Relaxed surfaces of Rb6As2Se3TeS4 (P21/m)

Miller indices refer to the conventional cell with roughly a = 9.8 Å, b = 11.5 Å, c = 10.2 Å, beta = 91.0°. A slab's termination, or an adsorbate's site, needn't be the most stable one. Unless it was free, the lattice is the bulk crystal's, which may come from another functional.

A (011) slab (8 As, 24 Rb, 16 S, 12 Se and 4 Te atoms), relaxed in r2SCAN:
64
Lattice="9.7483 0 0 -0.2194 15.1276 0 0 0 30.2292" pbc="T T F"
Se 6.583 7.411 8.063
S 8.293 14.89 8.213
Te 4.821 13.262 8.686
Rb 3.583 5.852 9.073
S 9.653 5.791 9.317
Rb 1.174 13.312 9.313
Rb 0.033 9.278 9.445
Rb 4.584 1.707 9.536
As 7.096 13.931 9.703
As 7.632 6.398 9.842
Rb 9.135 2.532 10.088
Rb 5.592 10.009 10.134
S 8.118 12.209 10.593
Se 6.363 4.6 10.662
Se 2.815 8.171 11.212
S 1.864 0.627 11.331
Se 6.918 0.304 11.459
S 7.771 7.838 11.501
Se 3.389 3.779 12.167
S 1.365 11.316 12.243
Rb 4.039 13.605 12.458
Rb 0.496 5.939 12.653
As 2.129 2.007 13.006
As 2.505 9.626 12.999
Rb 5.287 6.659 13.282
Rb 9.202 14.128 13.362
S 0.183 2.674 13.74
Rb 6.377 2.608 13.794
Rb 8.4 10.215 13.759
Te 4.775 10.409 13.892
S 1.483 8.603 14.616
Se 3.23 0.909 14.732
Se 6.299 14.218 15.497
S 8.045 6.525 15.613
Te 4.754 4.719 16.337
Rb 3.152 12.52 16.436
Rb 1.129 4.913 16.47
S 9.346 12.453 16.489
Rb 0.327 0.999 16.867
Rb 4.242 8.468 16.947
As 7.024 5.502 17.23
As 7.4 13.121 17.223
Rb 9.033 9.189 17.576
Rb 5.49 1.522 17.771
S 8.164 3.811 17.986
Se 6.14 11.349 18.062
S 1.758 7.289 18.728
Se 2.611 14.824 18.77
S 7.665 14.5 18.899
Se 6.714 6.957 19.017
S 1.411 2.919 19.636
Se 3.166 10.528 19.568
Rb 3.937 5.119 20.095
Rb 0.394 12.596 20.142
As 1.897 8.73 20.388
As 2.433 1.196 20.527
Rb 4.944 13.421 20.694
Rb 9.496 5.849 20.784
Rb 8.355 1.816 20.916
S -0.124 9.336 20.912
Rb 5.946 9.275 21.157
Te 4.708 1.866 21.544
S 1.236 0.237 22.016
Se 2.946 7.717 22.167

A (011) slab (8 As, 24 Rb, 16 S, 12 Se and 4 Te atoms), relaxed in r2SCAN with the first 28 atoms held:
64
Lattice="9.7483 0 0 -0.2194 15.1276 0 0 0 30.8894" pbc="T T F"
Te 4.769 13.23 12.815
S 9.58 5.833 13.003
Rb 3.398 5.857 13.03
Rb 1.127 13.411 13.019
Rb 0.422 9.479 13.489
Rb 4.284 1.791 13.599
As 7.633 6.495 13.747
As 7.038 14.031 13.717
Rb 9.326 2.555 14.208
Rb 5.464 9.996 14.319
S 8.12 12.321 14.512
Se 6.461 4.672 14.596
Se 6.892 0.425 15.427
S 7.911 7.935 15.366
S 1.837 0.511 15.523
Se 2.856 8.02 15.462
Se 3.287 3.773 16.293
S 1.409 11.252 16.377
Rb 4.065 13.578 16.57
Rb 0.422 5.89 16.681
As 2.115 1.951 17.142
As 2.491 9.542 17.173
Rb 5.464 6.655 17.291
Rb 9.107 14.094 17.401
S 0.168 2.613 17.887
Rb 6.35 2.589 17.86
Rb 8.402 10.162 17.87
Te 4.76 10.344 18.074
Se 2.52 1.572 7.752
S 1.475 9.236 7.877
Rb 3.571 6.723 8.496
Se 3.213 12.25 9.141
Rb 0.406 14.201 9.17
S 1.162 4.636 9.306
As 2.369 2.863 9.633
As 1.923 10.382 9.624
Rb 4.918 0.089 9.709
Rb 9.484 7.518 10.104
Te 4.719 3.704 10.371
Rb 6.116 10.768 10.431
S 0.057 11.062 10.583
Rb 8.341 3.38 10.845
Se 3.116 9.033 11.155
S 1.536 1.679 11.287
Se 6.444 7.501 12.009
S 8.096 15.045 12.103
S 1.433 8.528 18.786
Se 3.304 0.945 18.881
S 8.212 6.766 19.602
Se 6.413 14.54 19.735
Rb 1.407 5.065 20.044
S 9.471 12.511 20.306
Te 5.029 4.742 20.518
Rb 3.412 12.806 20.458
Rb 0.264 0.927 20.786
Rb 4.83 8.356 21.181
As 7.38 5.583 21.256
As 7.606 13.191 21.265
S 8.586 3.81 21.584
Rb 9.123 9.372 21.72
Se 6.316 11.323 21.748
Rb 6.177 1.723 22.394
S 8.054 14.337 23.013
Se 7.229 6.874 23.138

A (010) slab (4 As, 12 Rb, 8 S, 6 Se and 2 Te atoms), relaxed in r2SCAN with the first 8 atoms held:
32
Lattice="9.7483 0 0 -0.2194 10.0539 0 0 0 26.3549" pbc="T T F"
S 8.12 4.686 12.158
Se 3.287 0.335 12.278
Rb 4.065 7.058 12.587
Rb 9.107 8.022 12.753
Rb 0.422 2.032 13.602
Rb 5.464 2.996 13.768
Se 6.242 9.719 14.077
S 1.409 5.368 14.197
Rb 4.133 7.116 8.222
Rb 9.158 8.158 8.191
Se 3.166 0.324 8.427
S 8.252 4.91 8.545
Te 4.832 4.115 10.195
Rb 1.105 3.871 10.265
As 7.109 5.305 10.325
Rb 6.261 0.85 10.411
S 1.681 7.548 10.375
Se 6.666 7.616 10.394
As 1.889 9.739 10.378
S 0.112 0.573 10.472
Rb 3.268 9.204 15.944
S 9.417 9.481 15.883
As 7.639 0.315 15.977
Se 2.863 2.438 15.961
S 7.848 2.506 15.98
As 2.42 4.749 16.03
Rb 8.424 6.183 16.09
Te 4.697 5.939 16.16
S 1.277 5.144 17.81
Se 6.363 9.73 17.928
Rb 5.396 2.938 18.133
Rb 0.371 1.896 18.164

A (001) slab (8 As, 24 Rb, 16 S, 12 Se and 4 Te atoms), relaxed in r2SCAN with the first 38 atoms held:
64
Lattice="9.7483 0 0 0 11.3032 0 0 0 35.8791" pbc="T T F"
Rb 4.284 0.59 12.471
Rb 4.284 5.061 12.471
Se 6.892 2.826 12.93
S 1.837 2.826 13.059
Rb 9.326 0.424 13.435
Rb 9.326 5.227 13.435
Rb 3.398 8.477 14.748
S 9.58 8.477 14.712
Se 6.461 6.552 15.132
Se 6.461 10.403 15.132
As 2.115 2.826 15.226
As 7.633 8.477 15.708
Se 3.287 0.9 15.802
Se 3.287 4.752 15.802
S 0.168 2.826 16.222
Rb 6.35 2.826 16.186
Rb 0.422 6.076 17.499
Rb 0.422 10.879 17.499
S 7.911 8.477 17.875
Se 2.856 8.477 18.004
Rb 5.464 6.242 18.463
Rb 5.464 10.713 18.463
Te 4.769 2.826 19.488
Rb 1.127 2.826 19.761
S 8.12 1.019 20.153
S 8.12 4.632 20.153
As 2.491 8.477 20.293
As 7.038 2.826 20.695
S 1.409 6.671 20.835
S 1.409 10.284 20.835
Rb 8.402 8.477 21.226
Te 4.76 8.477 21.5
Rb 4.065 0.59 22.525
Rb 4.065 5.061 22.525
Se 6.673 2.826 22.984
S 1.618 2.826 23.113
Rb 9.107 0.424 23.489
Rb 9.107 5.227 23.489
Se 3.142 8.477 7.874
Rb 5.597 6.133 8.491
Rb 5.597 10.822 8.491
Te 4.85 2.826 9.458
Rb 1.215 2.826 9.813
S 8.231 1.02 10.078
S 8.231 4.632 10.078
As 2.837 8.477 10.165
As 7.168 2.826 10.628
S 1.798 6.684 10.827
S 1.798 10.271 10.827
Te 5.164 8.477 11.338
Rb 8.841 8.477 11.273
S 9.553 8.477 24.897
Rb 3.553 8.477 25.097
As 1.82 2.826 25.279
Se 6.455 6.544 25.368
Se 6.455 10.411 25.368
Se 3.005 0.922 25.91
Se 3.005 4.73 25.91
As 7.619 8.477 25.974
S 9.549 2.826 26.129
Rb 5.914 2.826 26.248
Rb 0.046 5.895 27.334
Rb 0.046 11.06 27.334
S 7.986 8.477 28.099

A (111) slab (8 As, 24 Rb, 16 S, 12 Se and 4 Te atoms), relaxed in r2SCAN with the first 22 atoms held:
64
Lattice="14.1575 0 0 6.8633 13.2547 0 0 0 27.4059" pbc="T T F"
S 6.446 6.365 11.672
Se 7.073 12.837 11.926
S 11.337 1.627 12.046
Rb 8.009 3.074 12.448
Rb 5.717 9.701 12.449
Se 4.787 1.506 12.473
Rb 15.983 12.463 12.536
S 9.867 5.821 12.56
Rb 12.007 8.419 12.599
Te 14.66 5.657 12.828
Rb 9.766 11.841 13.552
Rb 3.96 5.029 13.853
Te 13.224 11.213 14.578
Rb 15.877 8.451 14.807
S 18.017 11.049 14.845
Se 2.076 2.11 14.933
Rb 11.901 4.407 14.87
Rb 13.011 0.542 14.958
Rb 8.009 7.17 14.957
S 9.684 1.988 15.36
Se 6.654 4.033 15.48
S 7.281 10.505 15.733
Rb 10.885 8.588 8.447
Te 13.187 1.405 8.587
S 4.006 1.306 8.874
Se 8.857 5.872 8.986
Rb 8.593 12.24 8.996
Rb 14.918 10.882 9.248
Rb 5.861 3.93 9.314
Se 13.801 7.484 9.348
Rb 4.821 8.226 9.305
S 16.997 5.666 9.796
S 7.359 0.804 9.976
Rb 11.92 4.428 10.189
S 18.202 11.674 10.303
As 5.26 0.466 10.426
Se 11.654 11.411 10.526
As 12.452 0.258 10.742
As 15.558 6.938 10.782
Rb 1.744 2.628 11.071
As 8.515 6.742 11.115
Se 8.872 9.053 11.096
S 16.514 8.797 11.423
S 11.37 8.073 15.983
Rb 5.119 0.987 16.335
Se 4.855 7.817 16.31
As 19.369 10.128 16.291
As 12.326 9.933 16.624
As 8.569 3.358 16.664
Se 16.23 5.459 16.88
As 15.761 3.15 16.98
S 9.682 5.196 17.103
Rb 15.964 12.442 17.217
S 13.662 2.812 17.43
S 10.887 11.205 17.61
Rb 8.905 8.644 18.1
Se 14.083 9.387 18.058
Rb 7.865 12.941 18.092
Rb 12.966 5.988 18.157
Rb 5.134 4.63 18.41
Se 19.027 10.998 18.42
S 2.857 2.31 18.532
Te 7.834 2.211 18.819
Rb 16.999 8.282 18.959
